Relaxed point defects in Cs2Sn2O3 (R-3m)

Each is one defect in a periodic cell, named by the atoms that it adds and removes. Nearby atoms may have rearranged, and its site needn't be the most stable one. Unless it was free, the lattice is the bulk crystal's, which may come from another functional.

O in place of one Sn atom (Cs16O25Sn15, charge -4), loosely relaxed in r2SCAN:
56
Lattice="-6.244 -10.815 0 -12.4881 0 0 -6.244 -3.605 -10.8892" pbc="T T T"
O -21.828 -14.409 -10.878
Cs -12.483 -14.413 -10.884
Cs -15.817 -8.995 -10.852
O -17.144 -6.279 -10.886
O -20.292 -11.779 -10.764
O -17.15 -11.763 -10.796
O -14.039 -11.685 -10.829
Cs -21.632 -8.997 -10.768
O -14.038 -6.324 -10.839
Cs -12.485 -3.645 -10.825
O -10.881 -6.299 -10.695
O -12.453 -9.045 -10.646
Sn -15.588 -12.647 -9.853
Sn -21.879 -12.632 -9.833
Sn -12.501 -7.19 -9.768
Sn -18.727 -6.88 -9.616
O -18.727 -5.229 -8.505
Cs -18.72 -10.714 -8.265
Cs -12.511 -10.941 -7.974
Cs -9.157 -5.245 -8.005
Cs -15.851 -5.239 -7.943
Sn -12.528 -3.583 -6.464
Sn -15.659 -8.998 -6.428
Sn -9.354 -9.035 -6.447
Cs -6.27 -6.622 -5.722
O -18.727 -12.513 -5.622
Cs -12.513 -7.203 -5.631
O -9.389 -7.179 -5.624
Cs -3.398 -1.961 -5.589
O -15.582 -7.203 -5.473
O -10.949 -4.449 -5.525
Cs -9.092 -1.992 -5.54
O -14.065 -9.802 -5.431
O -7.808 -9.845 -5.352
O -12.477 -12.329 -5.298
O -17.168 -9.873 -5.341
O -10.906 -9.768 -5.326
O -13.947 -4.473 -5.303
O -16.888 -4.55 -4.952
O -8.099 -4.592 -4.746
Sn -18.742 -10.831 -4.446
Sn -12.51 -10.65 -4.292
Sn -9.698 -5.587 -4.268
Sn -15.388 -5.529 -4.2
Cs -6.217 -3.504 -3.018
Cs -9.297 -9.055 -2.726
Cs -15.685 -9.049 -2.723
Cs -12.487 -3.594 -2.597
Sn -12.494 -7.51 -1.184
Sn -9.341 -1.808 -0.976
Sn -3.151 -1.837 -0.968
Sn -6.24 -7.121 -0.925
O -12.485 -5.649 -0.588
O -9.372 -10.781 -0.075
O -17.148 -8.093 -0.007
O -1.555 -2.649 -0.012

O in place of one Sn atom (Cs16O25Sn15, charge -1, atomic moments summing to 0.7 μB), loosely relaxed in r2SCAN:
56
Lattice="-6.244 -10.815 0 -12.4881 0 0 -6.244 -3.605 -10.8892" pbc="T T T"
O -20.297 -11.717 -10.875
O -17.178 -11.712 -10.861
Cs -12.485 -3.62 -10.821
O -14.08 -6.272 -10.708
O -10.887 -6.266 -10.705
Sn -21.867 -12.63 -9.889
Sn -15.585 -12.62 -9.91
Sn -12.486 -7.257 -9.862
Sn -18.714 -7.23 -9.936
Cs -12.511 -10.703 -8.229
Cs -18.723 -10.832 -8.149
Cs -9.209 -5.351 -8.055
Cs -15.775 -5.361 -8.014
Sn -9.344 -9.154 -6.478
Sn -15.632 -9.133 -6.461
Sn -12.503 -3.586 -6.519
O -12.49 -12.673 -6.371
Cs -12.502 -7.266 -5.856
O -9.415 -7.287 -5.673
O -15.538 -7.316 -5.558
Cs -6.263 -6.928 -5.602
O -10.961 -4.564 -5.625
Cs -9.052 -2.07 -5.571
Cs -3.415 -2.038 -5.643
O -13.962 -4.594 -5.517
O -12.499 -1.831 -5.465
O -17.189 -9.945 -5.414
O -14.053 -9.921 -5.4
O -10.942 -9.883 -5.398
O -7.809 -9.937 -5.362
O -16.911 -4.726 -5.05
O -6.217 -1.713 -4.911
O -8.062 -4.752 -4.828
Sn -18.729 -10.874 -4.431
Sn -9.707 -5.675 -4.369
Sn -12.49 -10.557 -4.265
Sn -15.342 -5.63 -4.341
Cs -6.184 -3.772 -2.937
Cs -15.668 -9.078 -2.752
Cs -9.304 -9.096 -2.76
Cs -12.498 -3.589 -2.79
Sn -6.228 -7.215 -1.06
Sn -12.492 -7.248 -1.031
Sn -9.306 -1.825 -0.984
Sn -3.161 -1.836 -0.983
Cs -18.728 -10.829 -0.239
O -9.339 -10.803 -0.056
O -7.81 -8.1 -0.064
O -12.489 -5.414 -0.075
Cs -9.359 -5.41 -0.146
O -6.244 -5.384 -0.116
O -10.937 -2.702 -0.061
O -15.646 -10.809 -0.034
O -4.689 -8.106 -0.002
Cs -15.609 -5.411 -0.025
O -14.033 -2.694 -0.012

Cs in place of one O atom (Cs17O23Sn16, charge +1), loosely relaxed in r2SCAN:
56
Lattice="-6.244 -10.815 0 -12.4881 0 0 -6.244 -3.605 -10.8892" pbc="T T T"
O -17.157 -11.67 -10.82
O -14.042 -11.684 -10.793
O -14.067 -6.185 -10.794
O -17.177 -6.145 -10.793
O -20.298 -11.635 -10.709
O -10.905 -11.644 -10.655
Cs -15.599 -9.1 -10.543
Cs -21.856 -14.173 -10.159
Sn -18.79 -7.171 -9.932
Sn -12.423 -7.146 -9.921
Sn -15.613 -12.644 -9.832
Sn -21.825 -11.121 -9.38
Cs -9.366 -5.49 -8.216
Cs -18.554 -10.789 -8.061
Cs -12.651 -10.798 -8.033
Cs -15.617 -5.978 -7.989
Sn -12.527 -3.654 -6.571
Sn -6.239 -3.65 -6.563
Sn -9.437 -9.057 -6.395
Sn -15.632 -9.159 -6.316
O -17.185 -4.628 -5.577
O -14.065 -4.625 -5.569
O -10.954 -4.577 -5.593
O -7.809 -4.573 -5.586
O -20.281 -9.975 -5.511
O -12.496 -1.88 -5.489
O -6.252 -1.881 -5.473
Cs -12.479 -7.283 -5.358
O -9.357 -7.26 -5.371
Cs -6.292 -7.285 -5.4
Cs -15.634 -1.869 -5.414
O -14.061 -9.99 -5.309
O -10.936 -9.987 -5.274
O -15.617 -7.336 -5.335
Cs -9.386 -1.896 -5.343
O -17.167 -9.998 -5.248
Sn -15.629 -5.435 -4.505
Sn -9.381 -5.402 -4.505
Sn -18.815 -10.925 -4.411
Sn -12.5 -10.95 -4.348
Cs -12.499 -3.7 -2.861
Cs -6.261 -3.725 -2.847
Cs -15.623 -8.96 -2.703
Cs -9.364 -8.891 -2.713
Sn -9.376 -2.415 -1.28
Sn -3.12 -1.721 -1.142
Sn -12.498 -7.203 -0.947
Sn -6.208 -7.199 -0.897
Cs -15.601 -5.137 -0.794
Cs -12.351 -10.795 -0.353
Cs -6.387 -10.797 -0.389
O -4.705 -2.658 -0.195
O -9.369 -10.766 -0.082
O -12.45 -5.319 -0.132
O -6.266 -5.332 -0.053
O -14.048 -2.653 -0.142

Cs in place of one O atom (Cs17O23Sn16, charge +3), loosely relaxed in r2SCAN:
56
Lattice="-6.244 -10.815 0 -12.4881 0 0 -6.244 -3.605 -10.8892" pbc="T T T"
O -12.51 -9.006 -10.868
O -17.154 -11.706 -10.783
O -14.043 -11.714 -10.774
Cs -15.625 -3.576 -10.755
O -20.332 -11.631 -10.415
O -10.877 -11.634 -10.41
Cs -15.609 -9.16 -10.385
Sn -18.683 -7.156 -10.026
Sn -12.554 -7.14 -10.041
Sn -15.599 -12.668 -9.791
Sn -21.848 -11.523 -9.072
Cs -9.358 -5.506 -8.208
Cs -18.505 -10.717 -7.999
Cs -12.708 -10.728 -7.996
Cs -15.637 -5.75 -7.997
Sn -12.495 -3.584 -6.524
Sn -6.262 -3.58 -6.533
Sn -9.377 -9.06 -6.421
Sn -15.624 -9.083 -6.334
Cs -15.62 -12.634 -5.63
O -17.163 -4.546 -5.615
O -14.085 -4.544 -5.607
O -20.282 -9.933 -5.465
Cs -12.475 -7.219 -5.508
O -9.377 -7.219 -5.459
O -7.805 -4.51 -5.484
O -12.499 -1.814 -5.451
O -10.948 -9.925 -5.435
O -15.623 -7.226 -5.417
Cs -6.283 -7.218 -5.398
O -10.963 -4.503 -5.447
O -6.256 -1.814 -5.442
O -14.081 -9.898 -5.251
O -17.161 -9.901 -5.244
Cs -3.137 -1.812 -5.232
Sn -15.625 -5.36 -4.518
Sn -9.376 -5.374 -4.494
Sn -18.77 -10.865 -4.374
Sn -12.475 -10.858 -4.367
Cs -12.687 -3.743 -2.882
Cs -6.07 -3.725 -2.885
Cs -15.604 -8.756 -2.834
Cs -9.388 -8.889 -2.694
Sn -9.388 -2.797 -1.72
Sn -3.126 -1.788 -1.098
Sn -12.551 -7.267 -0.821
Sn -6.167 -7.26 -0.811
Cs -15.617 -5.266 -0.5
O -10.893 -2.718 -0.375
O -7.849 -2.727 -0.416
Cs -6.494 -10.818 -0.222
Cs -12.235 -10.812 -0.066
O -14.064 -2.719 -0.084
O -4.693 -2.721 -0.126
O -12.471 -5.395 -0.014
O -3.121 -0.006 -0.017

Cs in place of one O atom (Cs17O23Sn16, charge -1), loosely relaxed in r2SCAN:
56
Lattice="-6.244 -10.815 0 -12.4881 0 0 -6.244 -3.605 -10.8892" pbc="T T T"
O -14.09 -11.735 -10.869
O -12.514 -9.021 -10.873
O -14.088 -6.279 -10.869
Cs -15.674 -3.608 -10.87
O -10.942 -11.772 -10.793
O -17.21 -11.735 -10.815
O -20.328 -11.777 -10.737
Cs -15.634 -9.179 -10.464
Sn -18.671 -7.159 -9.967
Sn -12.522 -7.208 -9.885
Sn -15.648 -12.638 -9.817
Sn -21.91 -11.617 -9.285
Cs -12.601 -10.802 -8.104
Cs -18.682 -10.739 -8.094
Cs -9.357 -5.47 -8.135
Cs -15.617 -5.582 -8.014
Sn -9.286 -8.987 -6.528
Sn -12.477 -3.576 -6.507
Sn -15.599 -9.04 -6.427
Sn -6.276 -3.619 -6.444
O -10.934 -9.912 -5.614
Cs -12.434 -7.211 -5.554
Cs -21.848 -12.597 -5.473
O -17.165 -4.528 -5.472
O -14.041 -4.534 -5.502
O -10.911 -4.47 -5.502
O -18.73 -12.613 -5.44
O -17.176 -9.882 -5.398
O -14.051 -9.891 -5.367
O -7.821 -9.943 -5.366
O -15.61 -7.209 -5.437
O -9.373 -7.21 -5.442
Cs -6.286 -7.201 -5.377
Cs -9.357 -1.819 -5.376
O -6.241 -1.802 -5.444
O -7.792 -4.505 -5.307
Sn -18.732 -10.833 -4.379
Sn -12.426 -10.801 -4.439
Sn -15.597 -5.381 -4.442
Sn -9.429 -5.43 -4.371
Cs -15.594 -8.838 -2.859
Cs -12.522 -3.689 -2.797
Cs -6.142 -3.658 -2.773
Cs -9.388 -8.941 -2.75
Sn -9.276 -2.814 -1.564
Sn -3.133 -1.811 -1.062
Sn -6.221 -7.238 -0.955
Sn -12.559 -7.256 -0.926
Cs -15.62 -5.265 -0.382
O -10.939 -2.626 -0.2
Cs -6.08 -0.029 -0.068
Cs -6.5 -10.808 -0.02
O -12.5 -5.405 -0.002
O -4.693 -2.708 -0.025
O -1.572 -2.698 -0.036
O -3.159 -0.011 -0.002

Cs in place of one O atom (Cs17O23Sn16, charge +2, atomic moments summing to 0.4 μB), loosely relaxed in r2SCAN:
56
Lattice="-6.244 -10.815 0 -12.4881 0 0 -6.244 -3.605 -10.8892" pbc="T T T"
O -17.172 -11.662 -10.862
O -17.155 -6.082 -10.885
O -14.045 -11.68 -10.84
O -14.1 -6.112 -10.826
Cs -15.609 -9.107 -10.472
O -20.331 -11.416 -10.399
O -10.888 -11.42 -10.34
Cs -15.676 -3.525 -10.076
Sn -18.747 -7.102 -9.967
Sn -15.621 -12.67 -9.908
Sn -12.478 -7.112 -9.944
Sn -21.826 -11.321 -9.021
Cs -9.357 -5.434 -8.295
Cs -18.41 -10.779 -8.049
Cs -12.8 -10.807 -8.021
Cs -15.624 -6.067 -7.893
Sn -9.381 -9.096 -6.601
Sn -12.551 -3.671 -6.606
Sn -6.21 -3.676 -6.571
Sn -15.618 -9.175 -6.209
O -20.272 -9.977 -5.669
O -9.358 -7.285 -5.666
O -10.947 -4.571 -5.657
O -10.935 -9.981 -5.591
O -7.798 -4.579 -5.601
O -17.169 -4.648 -5.548
O -14.061 -4.641 -5.545
O -12.491 -1.883 -5.546
O -6.245 -1.886 -5.505
Cs -12.469 -7.291 -5.375
Cs -9.375 -1.912 -5.382
Cs -6.283 -7.289 -5.279
Cs -3.134 -1.902 -5.319
O -17.162 -10.004 -5.154
O -14.063 -10.006 -5.174
O -15.613 -7.35 -5.225
Sn -9.391 -5.473 -4.632
Sn -18.865 -10.941 -4.469
Sn -12.382 -10.939 -4.428
Sn -15.613 -5.425 -4.437
Cs -12.503 -3.728 -2.881
Cs -6.232 -3.739 -2.86
Cs -9.387 -8.866 -2.788
Cs -15.6 -8.98 -2.642
Sn -9.355 -2.484 -1.373
Sn -3.141 -1.766 -1.179
Sn -12.568 -7.166 -0.857
Sn -6.152 -7.181 -0.813
Cs -18.896 -10.785 -0.507
Cs -15.615 -5.185 -0.542
Cs -12.381 -10.777 -0.405
O -9.383 -10.744 -0.225
O -14.046 -2.63 -0.151
O -4.725 -2.632 -0.167
O -12.388 -5.266 -0.137
O -6.356 -5.278 -0.111

Cs in place of one Sn atom (Cs17O24Sn15, charge -1), relaxed in r2SCAN:
56
Lattice="-6.244 -10.815 0 -12.4881 0 0 -6.244 -3.605 -10.8892" pbc="T T T"
O -14.042 -11.732 -10.855
O -12.492 -9.025 -10.856
O -14.063 -6.307 -10.85
O -10.921 -6.306 -10.86
O -9.348 -3.611 -10.853
O -20.302 -11.726 -10.811
O -17.169 -11.724 -10.806
O -10.942 -11.731 -10.837
O -18.733 -9.006 -10.81
O -17.18 -6.296 -10.843
O -7.802 -6.292 -10.843
O -15.633 -3.612 -10.832
Sn -12.489 -7.212 -9.88
Sn -21.876 -12.628 -9.817
Sn -15.589 -12.634 -9.828
Sn -18.737 -7.19 -9.823
Cs -18.729 -10.819 -8.099
Cs -12.492 -10.673 -8.061
Cs -15.484 -5.485 -8.058
Cs -9.488 -5.479 -8.065
Cs -6.238 -3.603 -7.165
Sn -15.628 -9.029 -6.453
Sn -9.342 -9.031 -6.458
Sn -12.485 -3.583 -6.456
O -12.489 -12.398 -5.354
O -17.175 -9.92 -5.405
O -14.066 -9.857 -5.439
O -10.905 -9.856 -5.441
O -7.799 -9.92 -5.405
O -15.567 -7.259 -5.442
O -9.404 -7.259 -5.45
Cs -6.244 -7.086 -5.406
O -16.977 -4.621 -5.361
O -7.996 -4.617 -5.372
O -13.986 -4.522 -5.444
O -10.986 -4.52 -5.442
Cs -9.252 -1.871 -5.393
Cs -3.23 -1.868 -5.408
O -12.487 -1.8 -5.405
Cs -12.484 -7.213 -5.291
Sn -18.731 -10.817 -4.408
Sn -12.485 -10.699 -4.366
Sn -15.505 -5.469 -4.37
Sn -9.462 -5.469 -4.377
Cs -6.242 -3.613 -3.114
Cs -15.587 -9.003 -2.737
Cs -9.389 -9 -2.745
Cs -12.484 -3.633 -2.744
Sn -6.243 -7.211 -0.978
Sn -9.367 -1.804 -0.972
Sn -3.125 -1.809 -0.983
Sn -12.492 -7.212 -0.936
Cs -18.733 -10.819 -0.378
Cs -12.49 -10.817 -0.06
Cs -15.613 -5.409 -0.057
Cs -9.368 -5.411 -0.056

Sn in place of one O atom (Cs16O23Sn17, charge +2), loosely relaxed in r2SCAN:
56
Lattice="-6.244 -10.815 0 -12.4881 0 0 -6.244 -3.605 -10.8892" pbc="T T T"
O -18.656 -8.871 -10.881
O -17.153 -11.609 -10.832
O -14.036 -11.611 -10.82
O -12.538 -8.882 -10.847
O -20.285 -11.592 -10.729
O -10.913 -11.595 -10.726
Cs -15.601 -9.074 -10.211
Sn -18.664 -7.049 -9.963
Sn -12.557 -7.046 -9.962
Sn -15.596 -12.585 -9.87
Sn -21.843 -12.299 -9.643
Cs -9.357 -5.366 -8.195
Cs -18.658 -10.756 -8.055
Cs -12.558 -10.777 -8.051
Cs -15.643 -5.524 -7.889
Sn -9.363 -9.13 -6.528
Sn -12.485 -3.62 -6.455
Sn -6.265 -3.619 -6.429
Sn -15.62 -9.043 -6.306
O -9.37 -7.223 -5.772
Cs -15.614 -12.632 -5.633
O -14.07 -4.531 -5.456
O -10.941 -9.916 -5.435
O -7.798 -9.913 -5.418
Cs -12.474 -7.236 -5.438
O -17.17 -4.534 -5.434
O -10.942 -4.491 -5.39
O -7.81 -4.492 -5.368
O -12.502 -1.813 -5.449
O -6.249 -1.813 -5.417
Cs -3.131 -1.809 -5.399
O -17.172 -9.922 -5.291
O -14.062 -9.917 -5.293
O -15.621 -7.222 -5.326
Cs -6.275 -7.235 -5.325
Sn -9.384 -5.54 -4.519
Sn -18.764 -10.86 -4.371
Sn -12.464 -10.84 -4.365
Sn -15.613 -5.393 -4.38
Cs -9.368 -8.936 -2.765
Cs -12.75 -3.655 -2.831
Cs -6.015 -3.631 -2.815
Cs -15.602 -8.817 -2.713
Sn -9.4 -3.146 -1.898
Sn -3.122 -1.731 -1.068
Sn -12.46 -7.1 -0.951
Sn -6.245 -7.096 -0.938
Sn -9.336 -0.911 -0.386
O -10.754 -2.58 -0.262
O -7.977 -2.617 -0.29
O -9.352 -10.715 -0.109
Cs -6.356 -10.661 -0.126
Cs -12.346 -10.651 -0.03
Cs -3.115 -5.262 -0.018
O -4.71 -2.596 -0.027
O -1.531 -2.597 -0.032

Sn in place of one O atom (Cs16O23Sn17, charge -2), loosely relaxed in r2SCAN:
56
Lattice="-6.244 -10.815 0 -12.4881 0 0 -6.244 -3.605 -10.8892" pbc="T T T"
O -17.166 -11.866 -10.869
O -14.037 -11.879 -10.851
O -20.27 -6.402 -10.869
Cs -21.85 -9.102 -10.772
O -10.917 -6.412 -10.848
Cs -12.523 -3.781 -10.843
O -10.955 -11.592 -10.709
Cs -6.236 -3.798 -10.575
O -14.008 -6.49 -10.448
Sn -21.845 -12.854 -10.276
Cs -15.589 -9.338 -10.274
O -17.155 -6.56 -10.299
Sn -15.617 -12.814 -9.89
Sn -18.853 -7.461 -9.731
Sn -12.376 -7.443 -9.747
Cs -18.838 -10.918 -8.168
Cs -9.378 -5.411 -8.164
Cs -15.553 -5.28 -8.228
Cs -12.433 -10.873 -8.131
Sn -9.392 -8.931 -6.591
Sn -15.608 -8.911 -6.446
Sn -12.391 -3.457 -6.442
Sn -6.364 -3.431 -6.414
O -9.37 -7.087 -5.654
O -7.808 -9.78 -5.58
Cs -12.466 -7.091 -5.575
O -15.624 -6.976 -5.628
O -4.699 -4.306 -5.582
O -10.94 -9.782 -5.51
Cs -6.273 -7.102 -5.51
O -14.036 -4.315 -5.536
O -18.688 -12.482 -5.429
O -12.526 -12.465 -5.373
Cs -9.371 -12.439 -5.428
O -17.198 -9.713 -5.418
O -14.029 -9.694 -5.367
O -10.93 -4.4 -5.324
O -7.804 -4.397 -5.288
Cs -15.618 -12.47 -5.163
Sn -15.632 -5.163 -4.564
Sn -18.745 -10.653 -4.397
Sn -9.379 -5.419 -4.389
Sn -12.484 -10.64 -4.342
Cs -15.486 -8.086 -2.899
Cs -9.337 -9.025 -2.761
Cs -12.501 -3.565 -2.674
Cs -6.275 -3.573 -2.651
Sn -15.757 -11.081 -1.751
Sn -12.407 -7.304 -1.06
Sn -6.254 -7.344 -1.005
Sn -3.113 -1.968 -1.034
Sn -9.408 -2.852 -0.934
O -12.416 -5.503 -0.071
O -6.304 -5.498 -0.083
O -3.114 -0.124 -0.114
O -14.022 -8.019 -0.007

Sn in place of one O atom (Cs16O23Sn17, charge -1, atomic moments summing to 0.5 μB), loosely relaxed in r2SCAN:
56
Lattice="-6.244 -10.815 0 -12.4881 0 0 -6.244 -3.605 -10.8892" pbc="T T T"
O -20.254 -6.393 -10.879
O -10.914 -6.41 -10.862
O -17.174 -11.864 -10.825
O -14.036 -11.868 -10.836
O -10.956 -11.59 -10.68
Cs -21.833 -9.096 -10.742
O -17.136 -6.489 -10.452
O -13.994 -6.431 -10.475
Cs -6.293 -3.759 -10.532
Sn -21.851 -12.825 -10.224
Cs -15.577 -9.357 -10.239
Sn -15.614 -12.809 -9.862
Sn -18.802 -7.404 -9.762
Sn -12.375 -7.424 -9.771
Cs -18.838 -10.892 -8.159
Cs -9.386 -5.414 -8.155
Cs -15.579 -5.306 -8.219
Cs -12.43 -10.862 -8.12
Sn -9.405 -8.95 -6.552
Sn -12.407 -3.451 -6.459
Sn -15.616 -8.91 -6.442
Sn -6.366 -3.44 -6.433
O -7.815 -9.798 -5.555
Cs -12.469 -7.086 -5.593
O -9.37 -7.098 -5.646
O -15.635 -6.985 -5.617
O -4.701 -4.306 -5.592
Cs -6.276 -7.109 -5.492
O -14.033 -4.326 -5.531
O -18.688 -12.484 -5.423
O -12.528 -12.47 -5.39
Cs -9.366 -12.456 -5.425
O -10.941 -9.796 -5.431
O -17.207 -9.725 -5.434
O -14.044 -9.698 -5.351
O -10.925 -4.395 -5.37
O -7.802 -4.398 -5.298
Cs -15.621 -12.476 -5.214
Sn -15.637 -5.168 -4.574
Sn -18.745 -10.655 -4.395
Sn -12.501 -10.661 -4.357
Sn -9.388 -5.41 -4.406
Cs -15.381 -8.151 -2.916
Cs -9.331 -9.016 -2.741
Cs -12.483 -3.575 -2.701
Cs -6.225 -3.634 -2.683
Sn -15.947 -11.079 -1.694
Sn -12.382 -7.287 -1.033
Sn -6.248 -7.343 -0.995
Sn -9.322 -2.887 -0.98
Sn -3.106 -1.955 -1.031
O -14.035 -8.056 -0.056
O -6.307 -5.491 -0.086
O -3.124 -0.121 -0.083
O -12.415 -5.502 -0.024
Cs -6.288 -0.172 0

Sn in place of one Cs atom (Cs15O24Sn17, charge +1), loosely relaxed in r2SCAN:
56
Lattice="-6.244 -10.815 0 -12.4881 0 0 -6.244 -3.605 -10.8892" pbc="T T T"
O -7.796 -6.274 -10.875
Cs -6.246 -3.615 -10.852
O -17.18 -6.275 -10.844
O -14.087 -6.22 -10.721
O -10.895 -6.229 -10.718
Sn -12.495 -7.432 -10.298
Sn -21.908 -12.585 -9.984
Sn -15.562 -12.59 -9.97
Sn -18.741 -7.216 -9.858
Cs -18.731 -10.866 -8.187
Cs -12.486 -10.896 -8.233
Cs -15.551 -5.411 -8.179
Cs -9.427 -5.406 -8.185
Sn -15.626 -8.993 -6.461
Sn -9.335 -8.993 -6.461
Sn -12.479 -3.638 -6.363
Sn -6.241 -3.759 -6.085
O -12.494 -12.586 -5.682
Cs -12.483 -7.235 -5.603
O -10.931 -9.878 -5.486
Cs -18.726 -7.272 -5.472
O -15.673 -7.138 -5.46
O -9.305 -7.14 -5.461
O -17.166 -9.922 -5.444
O -14.049 -9.876 -5.448
O -7.815 -9.922 -5.413
O -14.117 -4.475 -5.354
O -12.494 -1.808 -5.435
O -10.856 -4.474 -5.33
Cs -9.368 -1.801 -5.279
Cs -3.116 -1.803 -5.336
O -7.611 -4.431 -4.566
O -4.872 -4.425 -4.56
Sn -12.48 -10.839 -4.497
Sn -18.726 -10.816 -4.415
Sn -15.477 -5.516 -4.196
Sn -9.489 -5.524 -4.19
Sn -6.246 -3.788 -2.921
Cs -15.539 -9.101 -2.759
Cs -9.443 -9.11 -2.759
Cs -12.49 -3.541 -2.645
Sn -6.253 -7.382 -1.376
O -6.251 -5.151 -1.229
Sn -12.486 -7.206 -1.04
Sn -9.361 -1.835 -1.018
Sn -3.142 -1.834 -1.019
O -15.651 -10.776 -0.126
Cs -12.488 -10.832 -0.143
O -9.333 -10.778 -0.118
O -7.79 -7.968 -0.121
O -4.697 -7.965 -0.145
O -14.05 -8.108 -0.024
O -10.93 -8.101 -0.004
Cs -15.575 -5.409 -0.02
O -12.492 -5.397 -0.028
Cs -9.407 -5.407 -0.016
